Relaxed structures: Ca4N2ClI

Films of Ca4N2ClI with (11-20) faces were cut to different thicknesses. Each has the bulk's composition, and bare surfaces. Indices refer to the conventional cell of the ordered crystal (R-3m). The in-plane lattice was held at the bulk's, and all atoms relaxed.

The (11-20) surface of Ca4N2ClI (R-3m), 3.7 Å film, relaxed in HSE06:
16
Lattice="14.0553 0.0043 0 -0.9911 6.3817 0 0 0 14.8452" pbc="T T F"
I -0.496 3.191 5.836
Cl 7.028 0.002 6.454
Ca 2.212 0.325 6.675
Ca 8.75 2.339 6.704
Ca 4.314 4.047 6.704
Ca 10.852 6.061 6.675
N 3.247 2.173 7.309
N 9.817 4.213 7.309
N 10.313 1.022 7.536
N 2.752 5.364 7.536
Ca 4.81 0.856 8.142
Ca 8.255 5.53 8.142
Ca 11.348 2.87 8.17
Ca 1.717 3.516 8.17
Cl 6.532 3.193 8.391
I 0 0 9.009

The (11-20) surface of Ca4N2ClI (R-3m), 3.7 Å film, relaxed in PBEsol:
16
Lattice="13.8841 0 0 -0.9809 6.3163 0 0 0 14.8452" pbc="T T F"
I -0.49 3.158 5.876
Cl 6.942 0 6.473
Ca 2.182 0.251 6.657
Ca 8.625 2.361 6.689
Ca 4.278 3.955 6.689
Ca 10.721 6.065 6.657
N 3.214 2.092 7.305
N 9.689 4.224 7.305
N 10.18 1.066 7.541
N 2.724 5.25 7.541
Ca 4.769 0.797 8.157
Ca 11.211 2.907 8.188
Ca 1.692 3.409 8.188
Ca 8.134 5.519 8.157
Cl 6.452 3.158 8.372
I 0 0 8.969

The (11-20) surface of Ca4N2ClI (R-3m), 3.7 Å film, relaxed in r2SCAN:
16
Lattice="13.9922 -0.0069 0 -0.9917 6.3858 0 0 0 14.8452" pbc="T T F"
I -0.496 3.193 5.84
Cl 6.996 -0.003 6.461
Ca 2.202 0.28 6.663
Ca 8.695 2.363 6.694
Ca 4.306 4.016 6.694
Ca 10.798 6.099 6.663
N 3.237 2.135 7.304
N 9.764 4.244 7.304
N 10.26 1.051 7.541
N 2.741 5.328 7.541
Ca 4.802 0.823 8.152
Ca 11.294 2.906 8.182
Ca 1.706 3.473 8.182
Ca 8.199 5.555 8.152
Cl 6.5 3.189 8.384
I 0 0 9.005

The (11-20) surface of Ca4N2ClI (R-3m), 5.5 Å film, relaxed in HSE06:
24
Lattice="14.0553 0.0043 0 -0.9911 6.3817 0 0 0 16.6904" pbc="T T F"
I -0.496 3.191 5.844
Cl 7.028 0.002 6.363
Ca 11.451 0.207 6.543
Ca 1.613 6.179 6.543
Ca 8.797 2.575 6.632
Ca 4.268 3.811 6.632
N 3.431 1.791 6.798
N 9.633 4.595 6.798
I 0 0 8.345
Ca 4.919 0.834 8.345
N 10.149 1.426 8.345
Ca 1.918 2.697 8.345
Cl 6.532 3.193 8.345
Ca 11.146 3.689 8.345
N 2.915 4.96 8.345
Ca 8.145 5.552 8.345
N 3.431 1.791 9.893
N 9.633 4.595 9.893
Ca 11.451 0.207 10.148
Ca 8.797 2.575 10.059
Ca 4.268 3.811 10.059
Ca 1.613 6.179 10.148
Cl 7.028 0.002 10.328
I -0.496 3.191 10.846

The (11-20) surface of Ca4N2ClI (R-3m), 5.5 Å film, relaxed in PBEsol:
24
Lattice="13.8841 0 0 -0.9809 6.3163 0 0 0 16.6904" pbc="T T F"
I -0.49 3.158 5.912
Cl 6.942 0 6.395
Ca 11.322 0.224 6.557
Ca 8.679 2.537 6.645
Ca 4.225 3.78 6.645
Ca 1.581 6.092 6.557
N 3.386 1.767 6.819
N 9.517 4.55 6.819
I 0 0 8.345
Ca 4.873 0.821 8.345
N 10.026 1.411 8.345
Ca 1.874 2.663 8.345
Cl 6.452 3.158 8.345
Ca 11.029 3.654 8.345
N 2.877 4.905 8.345
Ca 8.03 5.496 8.345
N 3.386 1.767 9.871
N 9.517 4.55 9.871
Ca 8.679 2.537 10.045
Ca 4.225 3.78 10.045
Ca 11.322 0.224 10.134
Ca 1.581 6.092 10.134
Cl 6.942 0 10.296
I -0.49 3.158 10.779

The (11-20) surface of Ca4N2ClI (R-3m), 5.5 Å film, relaxed in r2SCAN:
24
Lattice="13.9922 -0.0069 0 -0.9917 6.3858 0 0 0 16.6904" pbc="T T F"
I -0.496 3.193 5.851
Cl 6.996 -0.003 6.382
Ca 11.402 0.21 6.538
Ca 1.599 6.169 6.538
Ca 8.745 2.568 6.631
Ca 4.256 3.811 6.631
N 3.416 1.785 6.804
N 9.584 4.594 6.804
I 0 0 8.345
Ca 4.909 0.825 8.345
N 10.1 1.423 8.345
Ca 1.899 2.692 8.345
Cl 6.5 3.189 8.345
Ca 11.102 3.686 8.345
N 2.9 4.956 8.345
Ca 8.092 5.554 8.345
N 3.416 1.785 9.886
N 9.584 4.594 9.886
Ca 8.745 2.568 10.059
Ca 4.256 3.811 10.059
Ca 11.402 0.21 10.152
Ca 1.599 6.169 10.152
Cl 6.996 -0.003 10.309
I -0.496 3.193 10.84

The (11-20) surface of Ca4N2ClI (R-3m), 7.4 Å film, relaxed in HSE06:
32
Lattice="14.0553 0.0043 0 -0.9911 6.3817 0 0 0 18.5357" pbc="T T F"
I -0.496 3.191 5.728
Cl 7.028 0.002 6.396
Ca 11.441 0.272 6.495
Ca 1.624 6.114 6.495
Ca 8.755 2.614 6.612
Ca 4.309 3.772 6.612
N 3.449 1.741 6.956
N 9.616 4.645 6.956
N 10.155 1.468 8.046
N 2.909 4.918 8.046
I 0 0 8.165
Ca 4.88 0.717 8.332
Ca 1.966 2.722 8.306
Cl 6.532 3.193 8.277
Ca 11.098 3.664 8.306
Ca 8.184 5.669 8.332
Ca 11.593 0.473 10.229
Ca 8.68 2.478 10.204
Ca 4.384 3.908 10.204
Ca 1.471 5.913 10.229
Cl 7.028 0.002 10.259
I -0.496 3.191 10.371
N 3.404 1.727 10.489
N 9.66 4.659 10.489
N 10.111 1.455 11.58
N 2.953 4.931 11.58
Ca 4.805 0.581 11.923
Ca 8.259 5.805 11.923
Ca 2.119 2.924 12.041
Ca 10.945 3.462 12.041
Cl 6.532 3.193 12.139
I 0 0 12.808

The (11-20) surface of Ca4N2ClI (R-3m), 7.4 Å film, relaxed in PBEsol:
32
Lattice="13.8841 0 0 -0.9809 6.3163 0 0 0 18.5357" pbc="T T F"
I -0.49 3.158 5.839
Cl 6.942 0 6.46
Ca 11.306 0.274 6.519
Ca 1.597 6.042 6.519
Ca 8.635 2.569 6.635
Ca 4.268 3.747 6.635
N 3.405 1.726 6.988
N 9.498 4.59 6.988
N 10.029 1.447 8.066
N 2.874 4.869 8.066
I 0 0 8.173
Ca 1.917 2.695 8.318
Cl 6.452 3.158 8.279
Ca 10.986 3.621 8.318
Ca 4.829 0.719 8.363
Ca 8.074 5.597 8.363
Ca 11.477 0.463 10.218
Ca 8.565 2.439 10.172
Ca 4.338 3.877 10.172
Ca 1.427 5.853 10.218
Cl 6.942 0 10.256
I -0.49 3.158 10.363
N 3.364 1.711 10.47
N 9.539 4.606 10.47
N 9.988 1.432 11.548
N 2.915 4.885 11.548
Ca 4.759 0.589 11.901
Ca 8.144 5.727 11.901
Ca 2.088 2.884 12.016
Ca 10.815 3.432 12.016
Cl 6.452 3.158 12.075
I 0 0 12.696

The (11-20) surface of Ca4N2ClI (R-3m), 7.4 Å film, relaxed in r2SCAN:
32
Lattice="13.9922 -0.0069 0 -0.9917 6.3858 0 0 0 18.5357" pbc="T T F"
I -0.496 3.193 5.743
Cl 6.996 -0.003 6.427
Ca 11.387 0.266 6.493
Ca 1.613 6.113 6.493
Ca 8.7 2.599 6.615
Ca 4.301 3.78 6.615
N 3.436 1.742 6.96
N 9.565 4.637 6.96
N 10.106 1.461 8.056
N 2.895 4.918 8.056
I 0 0 8.163
Ca 4.863 0.721 8.346
Ca 1.944 2.72 8.304
Cl 6.5 3.189 8.284
Ca 11.056 3.659 8.304
Ca 8.137 5.657 8.346
Ca 11.552 0.466 10.232
Ca 8.633 2.465 10.19
Ca 4.367 3.914 10.19
Ca 1.449 5.913 10.232
Cl 6.996 -0.003 10.252
I -0.496 3.193 10.373
N 3.39 1.725 10.48
N 9.61 4.654 10.48
N 10.06 1.444 11.575
N 2.94 4.935 11.575
Ca 4.796 0.587 11.921
Ca 8.204 5.791 11.921
Ca 2.109 2.92 12.043
Ca 10.892 3.459 12.043
Cl 6.5 3.189 12.109
I 0 0 12.793

The (11-20) surface of Ca4N2ClI (R-3m), 9.2 Å film, relaxed in HSE06:
40
Lattice="14.0553 0.0043 0 -0.9911 6.3817 0 0 0 20.3809" pbc="T T F"
I -0.496 3.191 5.694
Cl 7.028 0.002 6.387
Ca 11.406 0.302 6.507
Ca 1.658 6.084 6.507
Ca 8.729 2.611 6.655
Ca 4.336 3.775 6.655
N 3.487 1.723 6.842
N 9.578 4.663 6.842
I 0 0 8.125
N 10.128 1.496 8.245
N 2.936 4.89 8.245
Ca 4.889 0.791 8.347
Ca 1.997 2.598 8.287
Ca 11.067 3.788 8.287
Ca 8.175 5.595 8.347
Cl 6.532 3.193 8.352
Cl 7.028 0.002 10.19
Ca 11.452 0.54 10.19
N 3.407 1.695 10.19
Ca 8.838 2.461 10.19
I -0.496 3.191 10.19
Ca 4.227 3.925 10.19
N 9.657 4.691 10.19
Ca 1.613 5.846 10.19
Ca 4.889 0.791 12.034
Cl 6.532 3.193 12.028
Ca 8.175 5.595 12.034
N 10.128 1.496 12.136
Ca 1.997 2.598 12.094
Ca 11.067 3.788 12.094
N 2.936 4.89 12.136
I 0 0 12.256
N 3.487 1.723 13.539
N 9.578 4.663 13.539
Ca 8.729 2.611 13.726
Ca 4.336 3.775 13.726
Ca 11.406 0.302 13.874
Ca 1.658 6.084 13.874
Cl 7.028 0.002 13.994
I -0.496 3.191 14.687

The (11-20) surface of Ca4N2ClI (R-3m), 9.2 Å film, relaxed in PBEsol:
40
Lattice="13.8841 0 0 -0.9809 6.3163 0 0 0 20.3809" pbc="T T F"
I -0.49 3.158 5.818
Cl 6.942 0 6.448
Ca 11.277 0.312 6.543
Ca 1.626 6.005 6.543
Ca 8.606 2.567 6.688
Ca 4.297 3.75 6.688
N 3.445 1.705 6.879
N 9.459 4.611 6.879
I 0 0 8.165
N 10.004 1.476 8.263
Ca 1.954 2.572 8.304
Ca 10.949 3.745 8.304
N 2.899 4.841 8.263
Ca 4.842 0.783 8.372
Cl 6.452 3.158 8.385
Ca 8.061 5.533 8.372
Cl 6.942 0 10.19
Ca 11.33 0.537 10.19
N 3.363 1.676 10.19
Ca 8.716 2.427 10.19
I -0.49 3.158 10.19
Ca 4.188 3.889 10.19
N 9.54 4.64 10.19
Ca 1.573 5.779 10.19
Ca 4.842 0.783 12.009
Cl 6.452 3.158 11.996
Ca 8.061 5.533 12.009
N 10.004 1.476 12.118
Ca 1.954 2.572 12.077
Ca 10.949 3.745 12.077
N 2.899 4.841 12.118
I 0 0 12.215
N 3.445 1.705 13.502
N 9.459 4.611 13.502
Ca 8.606 2.567 13.693
Ca 4.297 3.75 13.693
Ca 11.277 0.312 13.838
Ca 1.626 6.005 13.838
Cl 6.942 0 13.933
I -0.49 3.158 14.563

The (11-20) surface of Ca4N2ClI (R-3m), 9.2 Å film, relaxed in r2SCAN:
40
Lattice="13.9922 -0.0069 0 -0.9917 6.3858 0 0 0 20.3809" pbc="T T F"
I -0.496 3.193 5.706
Cl 6.996 -0.003 6.415
Ca 11.353 0.298 6.502
Ca 1.648 6.081 6.502
Ca 8.672 2.596 6.658
Ca 4.329 3.782 6.658
N 3.477 1.723 6.847
N 9.524 4.656 6.847
I 0 0 8.124
N 10.079 1.488 8.247
N 2.921 4.891 8.247
Ca 1.979 2.598 8.284
Ca 11.021 3.781 8.284
Ca 4.876 0.788 8.354
Cl 6.5 3.189 8.371
Ca 8.124 5.591 8.354
Cl 6.996 -0.003 10.19
Ca 11.409 0.536 10.19
N 3.39 1.691 10.19
Ca 8.786 2.452 10.19
I -0.496 3.193 10.19
Ca 4.214 3.927 10.19
N 9.611 4.687 10.19
Ca 1.591 5.843 10.19
Ca 4.876 0.788 12.027
Cl 6.5 3.189 12.01
Ca 8.124 5.591 12.027
N 10.079 1.488 12.134
Ca 1.979 2.598 12.096
Ca 11.021 3.781 12.096
N 2.921 4.891 12.134
I 0 0 12.257
N 3.477 1.723 13.534
N 9.524 4.656 13.534
Ca 8.672 2.596 13.723
Ca 4.329 3.782 13.723
Ca 11.353 0.298 13.879
Ca 1.648 6.081 13.879
Cl 6.996 -0.003 13.966
I -0.496 3.193 14.675
